Relaxed structures: P-3m1 Sc2C(01-11) on C2/c SrSiO3(10-1)

9 cells of Sc2C(01-11) on 2 of SrSiO3(10-1), with [7-5-23] along [101]; the film is strained by +0.1% and −1.7% in the plane and +0.7% along its normal. The learned potential PET-MAD placed the film on the substrate, for up to three pairs of terminations. DFT then relaxed up to 6 Å on each side of the interface, with the rest of the substrate held and the rest of the film rigid, and the same atoms of each slab alone.

The interface (45 C, 144 O, 90 Sc, 48 Si and 48 Sr atoms), relaxed in r2SCAN+rVV10:
375
Lattice="0 13.0894 0 -14.2388 0 0 0 0 44.8" pbc="T T F"
O -11.587 4.014 6.824
O -4.468 4.014 6.824
O -13.34 10.55 6.823
O -6.22 10.55 6.823
Sr -12.642 2.084 7.814
Sr -5.522 2.084 7.814
Sr -12.271 8.631 7.814
Sr -5.152 8.631 7.814
Si -11.039 4.836 8.04
Si -3.92 4.836 8.04
Si -13.877 11.38 8.039
Si -6.758 11.38 8.039
O -9.38 4.779 8.263
O -2.261 4.779 8.263
O -8.417 11.328 8.267
O -1.297 11.328 8.267
O -11.391 6.376 8.373
O -4.271 6.376 8.373
O -13.519 12.918 8.368
O -6.4 12.918 8.368
O -7.634 2.725 8.506
O -0.515 2.725 8.506
O -10.158 9.27 8.5
O -3.038 9.27 8.5
Si -8.373 3.917 9.248
Si -1.254 3.917 9.248
Si -9.424 10.461 9.247
Si -2.305 10.461 9.247
Sr -8.786 0.608 9.386
Sr -1.666 0.608 9.386
O -11.639 3.989 9.399
O -4.52 3.989 9.399
Sr -9.015 7.15 9.385
Sr -1.896 7.15 9.385
O -13.276 10.532 9.396
O -6.157 10.532 9.396
O -11.314 1.468 9.997
O -4.195 1.468 9.997
O -13.6 8.012 9.994
O -6.481 8.012 9.994
O -7.612 5.027 10.116
O -0.492 5.027 10.116
O -10.189 11.567 10.117
O -3.07 11.567 10.117
O -9.336 3.101 10.356
O -2.216 3.101 10.356
O -8.46 9.644 10.354
O -1.341 9.644 10.354
Si -10.981 2.953 10.51
Si -3.862 2.953 10.51
Si -13.934 9.496 10.508
Si -6.815 9.496 10.508
Sr -12.579 5.887 10.816
Sr -5.459 5.887 10.816
Sr -12.34 12.432 10.816
Sr -5.221 12.432 10.816
O -7.762 0.153 11.475
O -0.643 0.153 11.475
O -10.038 6.697 11.475
O -2.918 6.697 11.475
O -11.345 3.55 11.939
O -4.226 3.55 11.939
O -13.573 10.095 11.937
O -6.454 10.095 11.937
Sr -8.838 4.478 12.525
Sr -1.718 4.478 12.525
Sr -8.961 11.023 12.525
Sr -1.841 11.023 12.525
Si -7.423 0.875 12.85
Si -0.303 0.875 12.85
Si -10.376 7.42 12.85
Si -3.256 7.42 12.85
O -12.887 0.754 13.035
O -5.767 0.754 13.035
O -12.031 7.298 13.035
O -4.912 7.298 13.035
O -7.795 2.378 13.229
O -0.676 2.378 13.229
O -13.779 5.364 13.191
O -6.659 5.364 13.191
O -10.003 8.922 13.229
O -2.884 8.922 13.229
O -11.139 11.909 13.191
O -4.02 11.909 13.191
Sr -12.459 3.199 14.069
Sr -5.339 3.199 14.069
Si -13.047 6.471 14.069
O -9.738 6.471 14.069
Si -5.928 6.471 14.069
O -2.618 6.471 14.069
Sr -12.459 9.743 14.069
Sr -5.339 9.743 14.069
Si -11.871 13.016 14.069
O -8.061 13.016 14.069
Si -4.751 13.016 14.069
O -0.942 13.016 14.069
O -11.139 1.034 14.948
O -4.02 1.034 14.948
O -10.003 4.02 14.91
O -2.884 4.02 14.91
O -13.779 7.578 14.948
O -6.659 7.578 14.948
O -7.795 10.565 14.91
O -0.676 10.565 14.91
O -12.031 5.644 15.104
O -4.912 5.644 15.104
O -12.887 12.189 15.104
O -5.767 12.189 15.104
Si -10.376 5.522 15.289
Si -3.256 5.522 15.289
Si -7.423 12.067 15.289
Si -0.303 12.067 15.289
Sr -8.961 1.92 15.614
Sr -1.841 1.92 15.614
Sr -8.838 8.464 15.614
Sr -1.718 8.464 15.614
O -13.582 2.791 16.229
O -6.463 2.791 16.229
O -11.336 9.335 16.229
O -4.216 9.335 16.229
O -10.022 6.254 16.662
O -2.903 6.254 16.662
O -7.776 12.799 16.662
O -0.657 12.799 16.662
Sr -12.398 0.581 17.276
Sr -5.278 0.581 17.276
Sr -12.52 7.125 17.276
Sr -5.401 7.125 17.276
Si -13.935 3.523 17.602
Si -6.816 3.523 17.602
Si -10.982 10.068 17.602
Si -3.863 10.068 17.602
O -8.471 3.401 17.786
O -1.352 3.401 17.786
O -9.327 9.946 17.786
O -2.208 9.946 17.786
O -10.219 1.466 17.942
O -3.1 1.466 17.942
O -7.579 8.011 17.942
O -0.46 8.011 17.942
O -13.563 5.025 17.98
O -6.443 5.025 17.98
O -11.355 11.57 17.98
O -4.236 11.57 17.98
O -13.297 2.574 18.821
Si -9.488 2.574 18.821
O -6.178 2.574 18.821
Si -2.368 2.574 18.821
Sr -8.899 5.846 18.821
Sr -1.78 5.846 18.821
O -11.621 9.118 18.821
Si -8.311 9.118 18.821
O -4.501 9.118 18.821
Si -1.192 9.118 18.821
Sr -8.899 12.391 18.821
Sr -1.78 12.391 18.821
O -13.563 0.122 19.661
O -6.443 0.122 19.661
O -10.219 3.681 19.699
O -3.1 3.681 19.699
O -11.355 6.667 19.661
O -4.236 6.667 19.661
O -7.579 10.226 19.699
O -0.46 10.226 19.699
O -8.471 1.747 19.855
O -1.352 1.747 19.855
O -9.327 8.291 19.855
O -2.208 8.291 19.855
Si -13.935 1.625 20.04
Si -6.816 1.625 20.04
Si -10.982 8.169 20.04
Si -3.863 8.169 20.04
Sr -5.28 4.541 20.32
Sr -5.395 11.1 20.349
Sr -12.378 4.546 20.358
Sr -12.527 11.132 20.468
O -7.797 5.413 20.888
O -0.719 5.415 21.009
O -2.788 11.938 21.083
O -10.068 11.994 21.169
O -13.592 2.322 21.44
O -6.46 2.371 21.398
O -11.364 8.914 21.399
O -4.223 8.929 21.388
Sr -8.95 3.223 22.022
Sr -1.862 3.273 21.985
Sr -8.84 9.822 21.984
Sr -1.706 9.814 22.028
Si -7.393 6.175 22.221
Si -0.265 6.159 22.341
O -12.867 6.011 22.441
O -5.755 6.036 22.365
Si -3.27 12.706 22.396
O -4.907 12.569 22.452
O -11.135 4.064 22.645
O -4.018 4.085 22.571
O -7.739 7.69 22.596
O -6.634 10.623 22.601
Si -10.424 12.72 22.554
O -2.886 1.136 22.698
O -0.595 7.685 22.698
O -10.102 1.169 22.838
O -12.068 12.543 22.793
O -13.824 10.656 22.962
Si -4.687 5.263 23.412
Sr -5.393 8.467 23.419
Si -6.056 11.852 23.445
Si -11.794 5.246 23.488
O -7.999 5.265 23.467
Sr -5.4 1.969 23.58
O -0.864 5.253 23.636
Sr -12.364 8.454 23.574
Sr -12.44 1.984 23.676
O -2.745 11.841 23.765
O -9.754 11.868 23.84
Si -13.045 11.711 23.881
O -6.927 13.058 23.94
O -3.878 6.479 23.992
O -10.987 6.455 24.09
O -9.973 9.307 24.179
O -3.192 9.342 24.173
O -7.701 2.887 24.327
O -5.653 4.492 24.506
O -12.779 4.478 24.571
Si -7.277 4.381 24.688
O -5.147 11.144 24.668
O -0.588 2.869 24.764
Sr -8.939 7.209 24.848
Sr -1.934 7.362 24.787
O -11.993 10.809 24.833
Si -3.524 10.777 24.788
O -13.763 12.847 24.762
Sr -1.785 0.768 24.943
Si -0.141 4.405 24.875
Si -10.318 10.703 24.871
Sr -8.794 0.887 25.079
O -7.695 5.172 26.016
O -0.49 5.062 26.308
O -9.966 10.893 26.431
O -3.298 10.876 26.373
Sc -5.567 11.506 27.03
Sc -13.541 12.964 27.042
Sc -0.826 2.891 27.322
Sc -11.939 10.137 27.327
Sc -3.909 8.716 27.438
C -1.347 0.686 27.519
Sc -8.739 4.255 27.534
C -6.009 9.418 27.543
Sc -2.241 5.706 27.616
C -12.387 8.002 27.601
C -13.99 10.897 27.634
C -7.562 12.315 27.617
Sc -6.997 1.335 27.724
C -9.123 2.054 27.673
C -10.801 4.991 27.718
C -4.367 6.539 27.674
C -2.826 3.591 27.752
Sc -12.963 5.737 27.833
Sc -10.344 7.171 27.842
Sc -8.199 10.114 27.768
Sc -11.323 2.764 27.891
Sc -4.913 4.342 27.869
Sc -6.547 7.218 27.87
Sc -0.279 8.705 27.944
Sc -1.912 11.56 27.882
Sc -3.483 1.455 27.953
Sc -9.74 12.934 27.951
Sc -1.133 0.75 29.834
Sc -5.885 9.5 29.819
Sc -9.044 2.146 29.943
Sc -10.658 5.061 29.945
Sc -4.284 6.595 29.919
Sc -12.258 8.051 29.919
Sc -13.803 10.986 29.863
Sc -7.433 12.309 29.883
Sc -2.698 3.666 29.973
C -6.404 7.327 30.142
C -8.02 10.179 30.101
C -3.249 1.478 30.189
C -11.173 2.868 30.166
C -4.826 4.414 30.177
C -12.768 5.848 30.157
C -0.109 8.786 30.183
C -1.703 11.68 30.161
C -9.588 13.057 30.172
Sc -13.32 3.649 30.447
Sc -11.732 0.704 30.479
Sc -5.395 2.233 30.499
Sc -6.961 5.115 30.464
Sc -0.649 6.558 30.497
Sc -8.536 8.005 30.455
Sc -2.24 9.49 30.49
Sc -10.151 10.88 30.495
Sc -3.828 12.392 30.472
Sc -9.377 0.126 32.438
Sc -3.048 1.58 32.438
Sc -10.959 3.034 32.438
Sc -4.63 4.489 32.438
Sc -12.541 5.943 32.438
Sc -6.212 7.398 32.438
Sc -14.123 8.852 32.438
Sc -7.794 10.306 32.438
Sc -1.466 11.761 32.438
C -11.511 0.853 32.743
C -5.183 2.307 32.743
C -13.093 3.761 32.743
C -6.765 5.216 32.743
C -0.437 6.67 32.743
C -8.347 8.124 32.743
C -2.019 9.579 32.743
C -9.929 11.033 32.743
C -3.601 12.488 32.743
Sc -5.741 0.129 33.051
Sc -13.652 1.583 33.051
Sc -7.323 3.038 33.051
Sc -0.995 4.492 33.051
Sc -8.906 5.947 33.051
Sc -2.577 7.401 33.051
Sc -10.488 8.855 33.051
Sc -4.159 10.31 33.051
Sc -12.07 11.764 33.051
Sc -11.324 0.957 35.025
Sc -4.996 2.412 35.025
Sc -12.906 3.866 35.025
Sc -6.578 5.32 35.025
Sc -0.25 6.775 35.025
Sc -8.16 8.229 35.025
Sc -1.832 9.684 35.025
Sc -9.742 11.138 35.025
Sc -3.414 12.592 35.025
C -5.545 0.233 35.3
C -13.456 1.687 35.3
C -7.127 3.141 35.3
C -0.799 4.596 35.3
C -8.71 6.05 35.3
C -2.381 7.505 35.3
C -10.292 8.959 35.3
C -3.963 10.413 35.3
C -11.874 11.868 35.3
Sc -7.702 0.95 35.522
Sc -1.374 2.404 35.522
Sc -9.284 3.859 35.522
Sc -2.956 5.313 35.522
Sc -10.866 6.768 35.522
Sc -4.538 8.222 35.522
Sc -12.449 9.676 35.522
Sc -6.12 11.131 35.522
Sc -14.031 12.585 35.522
Sc -5.461 0.282 37.546
Sc -13.371 1.736 37.546
Sc -7.043 3.19 37.546
Sc -0.715 4.645 37.546
Sc -8.625 6.099 37.546
Sc -2.297 7.553 37.546
Sc -10.207 9.008 37.546
Sc -3.879 10.462 37.546
Sc -11.789 11.917 37.546
C -7.614 1.003 37.752
C -1.285 2.458 37.752
C -9.196 3.912 37.752
C -2.868 5.366 37.752
C -10.778 6.821 37.752
C -4.45 8.275 37.752
C -12.36 9.729 37.752
C -6.032 11.184 37.752
C -13.942 12.638 37.752
Sc -1.715 0.347 38.055
Sc -9.626 1.801 38.055
Sc -3.297 3.255 38.055
Sc -11.208 4.71 38.055
Sc -4.879 6.164 38.055
Sc -12.79 7.618 38.055
Sc -6.462 9.073 38.055
Sc -0.133 10.527 38.055
Sc -8.044 11.982 38.055

The strained slab of P-3m1 Sc2C(01-11) alone (45 C and 90 Sc atoms), relaxed in r2SCAN+rVV10:
135
Lattice="0 13.0894 0 -14.2388 0 0 0 0 24" pbc="T T F"
Sc -7.19 1.329 6.698
Sc -0.862 2.784 6.699
Sc -8.772 4.238 6.699
Sc -2.444 5.693 6.698
Sc -10.354 7.147 6.698
Sc -4.026 8.601 6.698
Sc -11.936 10.056 6.7
Sc -5.608 11.51 6.7
Sc -13.519 12.964 6.698
C -1.303 0.662 6.982
C -9.213 2.117 6.982
C -2.885 3.571 6.982
C -10.795 5.026 6.982
C -4.467 6.48 6.982
C -12.377 7.934 6.982
C -6.049 9.389 6.982
C -13.96 10.843 6.982
C -7.631 12.298 6.982
Sc -3.468 1.37 7.174
Sc -11.378 2.824 7.174
Sc -5.05 4.279 7.174
Sc -12.96 5.733 7.174
Sc -6.632 7.187 7.174
Sc -0.303 8.642 7.174
Sc -8.214 10.096 7.174
Sc -1.886 11.55 7.174
Sc -9.796 13.005 7.174
Sc -1.207 0.709 9.204
Sc -9.118 2.163 9.204
Sc -2.79 3.617 9.204
Sc -10.7 5.072 9.204
Sc -4.372 6.526 9.204
Sc -12.282 7.98 9.204
Sc -5.954 9.435 9.205
Sc -13.864 10.889 9.204
Sc -7.536 12.344 9.204
C -3.34 1.433 9.426
C -11.251 2.888 9.426
C -4.922 4.342 9.426
C -12.833 5.796 9.426
C -6.504 7.251 9.426
C -0.176 8.705 9.426
C -8.086 10.159 9.426
C -1.758 11.614 9.426
C -9.669 13.068 9.426
Sc -11.81 0.7 9.716
Sc -5.481 2.154 9.716
Sc -13.392 3.608 9.716
Sc -7.064 5.062 9.716
Sc -0.735 6.517 9.716
Sc -8.646 7.971 9.716
Sc -2.317 9.426 9.716
Sc -10.227 10.88 9.716
Sc -3.899 12.335 9.716
Sc -9.485 0.075 11.691
Sc -3.157 1.53 11.691
Sc -11.067 2.984 11.691
Sc -4.739 4.438 11.691
Sc -12.649 5.893 11.691
Sc -6.321 7.347 11.691
Sc -14.231 8.801 11.691
Sc -7.903 10.256 11.691
Sc -1.575 11.71 11.691
C -11.62 0.802 11.997
C -5.291 2.256 11.997
C -13.202 3.711 11.997
C -6.873 5.165 11.997
C -0.545 6.62 11.997
C -8.456 8.074 11.997
C -2.127 9.528 11.997
C -10.038 10.983 11.997
C -3.709 12.437 11.997
Sc -5.85 0.079 12.304
Sc -13.76 1.533 12.304
Sc -7.432 2.987 12.304
Sc -1.103 4.442 12.304
Sc -9.014 5.896 12.304
Sc -2.686 7.351 12.304
Sc -10.596 8.805 12.304
Sc -4.268 10.259 12.304
Sc -12.178 11.714 12.304
Sc -11.433 0.907 14.278
Sc -5.104 2.361 14.278
Sc -13.015 3.815 14.278
Sc -6.686 5.27 14.278
Sc -0.358 6.724 14.278
Sc -8.268 8.179 14.278
Sc -1.94 9.633 14.278
Sc -9.85 11.087 14.278
Sc -3.522 12.542 14.278
C -5.654 0.182 14.554
C -13.564 1.636 14.554
C -7.236 3.091 14.554
C -0.907 4.545 14.554
C -8.818 6 14.554
C -2.489 7.454 14.554
C -10.4 8.908 14.554
C -4.072 10.363 14.554
C -11.982 11.817 14.554
Sc -7.811 0.899 14.775
Sc -1.482 2.354 14.775
Sc -9.393 3.808 14.775
Sc -3.064 5.263 14.775
Sc -10.975 6.717 14.775
Sc -4.647 8.171 14.775
Sc -12.557 9.626 14.775
Sc -6.229 11.08 14.775
Sc -14.139 12.534 14.775
Sc -5.569 0.231 16.799
Sc -13.48 1.685 16.799
Sc -7.151 3.14 16.799
Sc -0.823 4.594 16.799
Sc -8.733 6.049 16.799
Sc -2.405 7.503 16.799
Sc -10.316 8.957 16.799
Sc -3.987 10.412 16.799
Sc -11.898 11.866 16.799
C -7.722 0.953 17.006
C -1.394 2.407 17.006
C -9.304 3.861 17.006
C -2.976 5.316 17.006
C -10.886 6.77 17.006
C -4.558 8.225 17.006
C -12.468 9.679 17.006
C -6.14 11.133 17.006
C -14.05 12.588 17.006
Sc -1.824 0.296 17.308
Sc -9.734 1.75 17.308
Sc -3.406 3.205 17.308
Sc -11.316 4.659 17.308
Sc -4.988 6.114 17.308
Sc -12.898 7.568 17.308
Sc -6.57 9.022 17.308
Sc -0.242 10.477 17.308
Sc -8.152 11.931 17.308
